Relaxed surfaces of Pb3O4 (P42/mbc)

Miller indices refer to the conventional cell with roughly a = 8.8 Å, c = 6.6 Å. A slab's termination, or an adsorbate's site, needn't be the most stable one. Unless it was free, the lattice is the bulk crystal's, which may come from another functional.

A (110) slab (32 O and 24 Pb atoms), relaxed in r2SCAN+rVV10:
56
Lattice="6.6069 0 0 0 12.481 0 0 0 26.679" pbc="T T F"
Pb 3.303 7.957 7.813
Pb 0 10.764 7.813
O 1.652 9.361 8.288
O 4.955 9.361 8.288
O 3.303 2.648 8.642
O 0 3.592 8.642
Pb 3.303 0.167 8.951
Pb 0 6.073 8.951
Pb 1.652 3.12 9.922
Pb 4.955 3.12 9.922
O 3.303 7.899 10.066
O 0 10.822 10.066
O 1.636 0.96 10.158
O 4.971 0.96 10.158
O 1.667 5.28 10.158
O 4.939 5.28 10.158
Pb 1.652 9.361 10.485
Pb 4.955 9.361 10.485
O 0 7.957 10.639
O 3.303 10.764 10.639
O 0 2.833 11.448
O 3.303 3.408 11.448
Pb 0 0.355 11.495
Pb 3.303 5.886 11.495
O 1.652 9.361 12.61
O 4.955 9.361 12.61
Pb 3.303 1.908 13.165
Pb 0 4.332 13.165
Pb 0 8.149 13.514
Pb 3.303 10.573 13.514
O 1.652 3.12 14.069
O 4.955 3.12 14.069
Pb 3.303 6.595 15.184
O 3.303 9.073 15.231
O 0 9.648 15.231
Pb 0 12.126 15.184
O 3.303 1.717 16.04
O 0 4.524 16.04
Pb 1.652 3.12 16.194
Pb 4.955 3.12 16.194
O 1.667 7.201 16.521
O 4.939 7.201 16.521
O 1.636 11.521 16.521
O 4.971 11.521 16.521
O 0 1.659 16.613
O 3.303 4.582 16.613
Pb 1.652 9.361 16.757
Pb 4.955 9.361 16.757
Pb 0 6.408 17.728
Pb 3.303 12.314 17.728
O 0 8.889 18.037
O 3.303 9.833 18.037
O 1.652 3.12 18.391
O 4.955 3.12 18.391
Pb 0 1.717 18.866
Pb 3.303 4.524 18.866

A (100) slab (32 O and 24 Pb atoms), relaxed in r2SCAN+rVV10:
56
Lattice="6.6069 0 0 0 8.8254 0 0 0 33.6392" pbc="T T F"
Pb 3.303 3.629 7.395
O 1.667 2.917 8.698
O 4.94 2.917 8.698
O 3.303 5.195 8.971
Pb 0 1.59 9.259
O 0 5.648 9.57
Pb 1.658 4.481 10.235
Pb 4.949 4.481 10.235
O 0 3.078 10.976
O 3.303 3.561 11.394
Pb 0 7.32 11.471
Pb 3.303 1.238 11.604
O 1.633 5.862 11.865
O 4.974 5.862 11.865
O 1.659 1.476 13.075
O 4.948 1.476 13.075
Pb 3.303 5.65 13.298
Pb 0 2.926 13.359
O 3.303 7.956 13.437
O 0 7.59 13.832
Pb 1.652 8.8 14.617
Pb 4.955 8.8 14.617
O 0 1.215 15.413
O 3.303 0.808 15.815
Pb 0 5.832 15.882
Pb 3.303 3.117 16.031
O 1.65 7.293 16.149
O 4.957 7.293 16.149
O 1.65 2.881 17.49
O 4.957 2.881 17.49
Pb 3.303 7.53 17.608
Pb 0 1.42 17.757
O 3.303 5.221 17.824
O 0 5.628 18.226
Pb 1.652 4.387 19.023
Pb 4.955 4.387 19.023
O 0 3.177 19.807
O 3.303 3.543 20.202
Pb 3.303 1.237 20.341
Pb 0 7.338 20.28
O 1.659 5.888 20.564
O 4.948 5.888 20.564
O 1.633 1.449 21.774
O 4.974 1.449 21.774
Pb 3.303 5.651 22.035
Pb 0 2.907 22.169
O 3.303 7.974 22.245
O 0 7.49 22.664
Pb 1.658 0.069 23.405
Pb 4.949 0.069 23.405
O 0 1.235 24.069
Pb 0 6.002 24.38
O 3.303 0.782 24.668
O 1.667 7.33 24.941
O 4.94 7.33 24.941
Pb 3.303 8.042 26.244

A (110) slab (48 O and 36 Pb atoms), relaxed in r2SCAN+rVV10 with the first 36 atoms held:
84
Lattice="6.6069 0 0 0 12.481 0 0 0 32.9195" pbc="T T F"
O 1.652 9.361 12.368
O 4.955 9.361 12.368
Pb 0 8.141 13.228
Pb 3.303 10.581 13.228
Pb 3.303 1.9 13.451
Pb 0 4.34 13.451
O 1.652 3.12 14.311
O 4.955 3.12 14.311
O 3.303 9.095 15.019
O 0 9.627 15.019
Pb 3.303 6.352 15.24
Pb 0 12.37 15.24
O 3.303 1.68 16.194
O 0 4.561 16.194
Pb 1.652 3.12 16.46
Pb 4.955 3.12 16.46
O 1.652 7.212 16.46
O 4.955 7.212 16.46
Pb 1.652 9.361 16.46
Pb 4.955 9.361 16.46
O 1.652 11.509 16.46
O 4.955 11.509 16.46
O 0 1.68 16.726
O 3.303 4.561 16.726
Pb 0 6.352 17.68
Pb 3.303 12.37 17.68
O 0 9.095 17.9
O 3.303 9.627 17.9
O 1.652 3.12 18.608
O 4.955 3.12 18.608
Pb 0 1.9 19.469
Pb 3.303 4.34 19.469
Pb 3.303 8.141 19.691
Pb 0 10.581 19.691
O 1.652 9.361 20.552
O 4.955 9.361 20.552
Pb 3.303 7.947 7.602
Pb 0 10.774 7.602
O 1.652 9.361 8.061
O 4.955 9.361 8.061
O 3.303 2.72 8.855
O 0 3.52 8.855
Pb 3.303 0.303 8.951
Pb 0 5.938 8.951
O 3.303 7.89 9.856
O 0 10.832 9.856
Pb 1.652 3.12 10.175
Pb 4.955 3.12 10.175
Pb 1.652 9.361 10.248
Pb 4.955 9.361 10.248
O 1.66 0.954 10.275
O 4.947 0.954 10.275
O 1.644 5.286 10.275
O 4.963 5.286 10.275
O 0 7.973 10.471
O 3.303 10.749 10.471
Pb 0 0.248 11.513
Pb 3.303 5.992 11.513
O 0 2.791 11.682
O 3.303 3.449 11.682
O 3.303 2.791 21.238
O 0 3.449 21.238
Pb 3.303 0.248 21.407
Pb 0 5.992 21.407
O 3.303 7.973 22.449
O 0 10.749 22.449
O 1.644 0.954 22.645
O 4.963 0.954 22.645
O 1.66 5.286 22.645
O 4.947 5.286 22.645
Pb 1.652 3.12 22.745
Pb 4.955 3.12 22.745
Pb 1.652 9.361 22.672
Pb 4.955 9.361 22.672
O 0 7.89 23.064
O 3.303 10.832 23.064
Pb 0 0.303 23.969
Pb 3.303 5.938 23.969
O 0 2.72 24.064
O 3.303 3.52 24.064
O 1.652 9.361 24.859
O 4.955 9.361 24.859
Pb 0 7.947 25.317
Pb 3.303 10.774 25.317
